Relaxed structures from a DFT study of the aqueous cleavage of the Si-N bond of SiF3-N(SiH3)2 (a cluster model of silicon nitride) by water (helped by H2SO4); 3 further explicit waters, its parts already together

They can include metastable forms and fragments. Learned potentials proposed many of the starting structures.

The reactants' complex (3 F, 16 H, 1 N, 8 O, 1 S and 3 Si atoms, singlet), relaxed in B3LYP-D4 in a continuum of water:
32
pbc="F F F"
F 0.626 3.461 -1.9
Si 0.713 2.292 -0.807
F 2.106 2.524 -0.083
F 0.834 0.994 -1.719
N -0.626 2.36 0.206
Si -2.253 2.47 -0.486
Si -0.561 2.374 1.975
O -1.094 -1.157 -2.221
O 1.033 0.013 0.998
S 2.293 -0.737 1.185
O 2.035 -2.079 1.711
O 3.288 0.014 1.92
O 2.919 -0.918 -0.255
O -0.31 -3.442 1.118
O 1.418 -2.346 -1.801
O -1.177 -1.171 0.374
H -2.196 1.94 -1.867
H -2.727 3.873 -0.502
H -3.157 1.655 0.357
H 0.809 2.678 2.43
H -1.055 1.103 2.543
H -1.486 3.453 2.407
H 0.536 -1.956 -1.993
H -1.037 -0.258 -2.585
H -0.708 -3.816 1.921
H 0.565 -3.082 1.396
H -1.222 -1.161 -0.639
H -1.803 -1.601 -2.714
H 2.306 -1.472 -0.86
H 1.231 -3.208 -1.396
H -0.967 -2.141 0.665
H -0.334 -0.659 0.624

The products' complex (3 F, 16 H, 1 N, 8 O, 1 S and 3 Si atoms, singlet), relaxed in B3LYP-D4 in a continuum of water:
32
pbc="F F F"
F -1.858 3.04 -1.264
Si -0.988 1.759 -1.781
F -0.54 2.598 -3.18
F -1.458 0.898 -0.373
N 1.419 0.472 1.088
Si 3.161 -0.068 0.967
Si 0.99 1.659 2.414
O -1.781 0.581 -2.677
O -0.194 -1.844 1.306
S -1.61 -1.752 1.698
O -1.89 -0.199 1.947
O -1.906 -2.366 2.969
O -2.501 -2.164 0.607
O 0.596 1.608 -1.278
O -1.83 -1.871 -1.934
O 0.596 -2.35 -1.348
H 3.557 -0.461 2.333
H 3.911 1.105 0.482
H 3.181 -1.196 0.02
H 0.793 0.855 3.633
H -0.222 2.372 1.979
H 2.16 2.554 2.524
H 1.13 0.892 0.158
H -1.745 0.693 -3.64
H 0.816 -0.381 1.184
H -1.877 -0.891 -2.227
H 1.192 -1.642 -1.641
H 1.263 2.014 -1.852
H -0.823 -2.086 -1.825
H -2.186 -1.936 -0.995
H -1.82 0.299 1.092
H 0.464 -2.195 -0.387

An intermediate (3 F, 16 H, 1 N, 8 O, 1 S and 3 Si atoms, singlet), relaxed in B3LYP-D4 in a continuum of water:
32
pbc="F F F"
F -0.088 1.391 2.969
Si 0.607 0.636 1.706
F 2.085 1.278 2.073
F 1.156 -0.881 1.884
N -1.154 -0.141 1.329
Si -2.224 0.921 0.311
Si -2.005 -0.787 2.798
O -0.046 0.347 -3.282
O 0.515 1.3 0.175
S 1.337 2.461 -0.594
O 2.681 1.93 -0.793
O 1.28 3.634 0.253
O 0.582 2.591 -1.835
O -0.693 -2.497 -0.267
O 1.012 -1.621 -2.057
O 3.11 -0.774 -0.892
H -1.91 0.696 -1.108
H -2.051 2.317 0.748
H -3.608 0.475 0.6
H -0.993 -1.299 3.739
H -2.895 -1.87 2.329
H -2.785 0.324 3.375
H 0.365 -1.967 -1.364
H -1.013 0.269 -3.247
H -1.508 -2.84 -0.67
H -0.343 -3.229 0.267
H 3.907 -0.964 -1.41
H 0.161 1.174 -2.783
H 1.867 -1.287 -1.581
H 0.571 -0.82 -2.542
H 3.036 0.21 -0.866
H -0.954 -0.978 0.736

An intermediate (3 F, 16 H, 1 N, 8 O, 1 S and 3 Si atoms, singlet), relaxed in B3LYP-D4 in a continuum of water:
32
pbc="F F F"
F -0.428 -1.121 -1.266
Si 0.956 -0.249 -0.806
F 1.897 -1.29 -1.723
F 2.299 0.623 -0.333
N 1.14 -1.373 0.767
Si 2.637 -2.406 0.774
Si -0.359 -2.287 1.245
O -2.99 -0.252 -1.262
O -1.349 2.084 1.702
S 0.034 1.775 1.292
O 0.755 1.013 2.309
O -0.142 0.858 0.05
O 0.741 2.986 0.875
O 0.85 3.314 -1.838
O -3.39 0.749 0.974
O 0.736 0.821 -2.289
H 2.381 -3.566 -0.1
H 3.799 -1.609 0.351
H 2.803 -2.856 2.174
H -0.548 -3.395 0.293
H -0.072 -2.828 2.594
H -1.5 -1.363 1.302
H -2.048 -0.53 -1.315
H -3.212 0.326 0.008
H -3.114 0.4 -1.97
H 1.265 -0.67 1.524
H 0.796 3.343 -0.851
H 0.064 3.786 -2.156
H -2.549 1.259 1.273
H -3.524 0.015 1.601
H 0.772 1.849 -2.151
H 1.299 0.594 -3.049

An intermediate (3 F, 16 H, 1 N, 8 O, 1 S and 3 Si atoms, singlet), relaxed in B3LYP-D4 in a continuum of water:
32
pbc="F F F"
F 0.019 2.87 -1.505
Si -0.402 1.782 -0.372
F -0.666 2.974 0.757
F -1.979 1.344 -0.326
N -0.169 0.397 -1.771
Si -1.61 0.193 -2.864
Si 1.377 0.549 -2.715
O 0.714 0.982 0.537
O 1.095 -2.559 1.78
S 1.246 -2.421 0.324
O -0.04 -2.122 -0.326
O 2.156 -1.139 0.081
O 1.983 -3.505 -0.281
O 0.726 1.317 3.213
O -2.206 -1.144 1.211
O -0.523 -0.993 3.103
H -2.116 1.535 -3.204
H -2.602 -0.641 -2.164
H -1.114 -0.495 -4.077
H 2.406 1.168 -1.862
H 1.76 -0.814 -3.135
H 1.064 1.392 -3.886
H -0.121 -0.503 -1.248
H 1.651 -0.298 0.324
H 0.792 1.248 1.489
H -1.289 -0.938 2.404
H 1.571 1.278 3.69
H 0.245 2.073 3.59
H -1.565 -1.54 0.578
H -2.469 -0.302 0.802
H 0.153 -1.603 2.662
H -0.086 -0.086 3.19

An intermediate (3 F, 16 H, 1 N, 8 O, 1 S and 3 Si atoms, singlet), relaxed in B3LYP-D4 in a continuum of water:
32
pbc="F F F"
F 0.97 -2.57 0.8
Si 1.426 -1.281 -0.19
F 2.596 -2.211 -0.855
F 1.868 -0.027 -1.289
N 1.722 -0.239 1.167
Si 1.555 -0.882 2.788
Si 2.183 1.426 0.899
O -1.657 1.929 0.146
O -0.079 -1.293 -1.008
S -1.345 -2.224 -0.996
O -2.235 -1.569 -1.964
O -1.905 -2.171 0.368
O -0.951 -3.558 -1.385
O 0.409 1.111 -3.259
O -1.922 0.99 -2.323
O -2.258 -0.046 1.677
H 0.152 -1.239 3.115
H 2.426 -2.055 3.035
H 1.967 0.185 3.733
H 3.484 1.579 0.208
H 2.294 2.083 2.223
H 1.154 2.179 0.134
H -1.877 1.39 -1.402
H -0.715 2.174 0.228
H 0.982 0.716 -2.564
H 0.732 2.018 -3.383
H -1.996 0.763 1.101
H -2.158 2.736 0.356
H -2.089 -0.002 -2.199
H -0.96 1.078 -2.733
H -2.108 -0.913 1.124
H -1.665 -0.077 2.451

An intermediate (3 F, 16 H, 1 N, 8 O, 1 S and 3 Si atoms, singlet), relaxed in B3LYP-D4 in a continuum of water:
32
pbc="F F F"
F -0.698 -2.047 1.616
Si -0.3 -0.697 0.742
F -0.832 -1.336 -0.698
F 0.278 0.151 2.036
N 1.488 -1.362 0.402
Si 1.799 -1.93 -1.302
Si 2.083 -2.543 1.659
O -1.154 1.08 -2.497
O 2.489 1.332 0.326
S 1.331 2.065 -0.15
O 0.197 0.856 -0.374
O 1.455 2.628 -1.474
O 0.739 2.953 0.834
O -1.895 0.081 0.971
O -1.819 2.488 1.87
O -3.426 0.208 -1.094
H 3.254 -2.195 -1.36
H 1.05 -3.18 -1.513
H 1.438 -0.858 -2.243
H 1.745 -2.046 3.001
H 1.482 -3.854 1.353
H 3.55 -2.597 1.479
H -1.124 1.972 -2.882
H -0.823 0.485 -3.191
H 2.084 -0.518 0.513
H -0.336 0.968 -1.266
H -1.891 1.018 1.384
H -2.54 0.101 0.176
H -1.803 2.543 2.839
H -0.925 2.771 1.58
H -4.113 0.887 -0.999
H -2.781 0.574 -1.738

An intermediate (3 F, 16 H, 1 N, 8 O, 1 S and 3 Si atoms, singlet), relaxed in B3LYP-D4 in a continuum of water:
32
pbc="F F F"
F 1.103 -1.965 -1.436
Si 1.646 -0.478 -0.89
F 3.131 -0.792 -1.469
F 2.153 1.004 -0.327
N 1.329 -1.026 0.844
Si 2.846 -1.647 1.684
Si -0.067 -2.208 1.069
O -3.087 0.964 -0.895
O -1.836 1.837 2.914
S -0.812 1.694 1.894
O 0.464 1.193 2.405
O -1.252 0.516 0.918
O -0.677 2.893 1.059
O -0.141 2.672 -1.583
O -1.684 -0.704 -2.597
O 0.454 0.287 -1.809
H 3.765 -0.5 1.786
H 2.388 -2.129 3.001
H 3.374 -2.735 0.845
H -0.551 -1.955 2.438
H -1.104 -2.024 0.049
H 0.562 -3.543 0.989
H -1.994 0.761 0.28
H -3.101 1.868 -1.251
H -4.003 0.777 -0.629
H 1.078 -0.163 1.388
H 0.59 3.264 -1.82
H -0.31 2.821 -0.617
H -1.789 -1.627 -2.314
H -2.31 -0.184 -2.036
H -0.409 -0.209 -2.178
H 0.245 1.339 -1.713
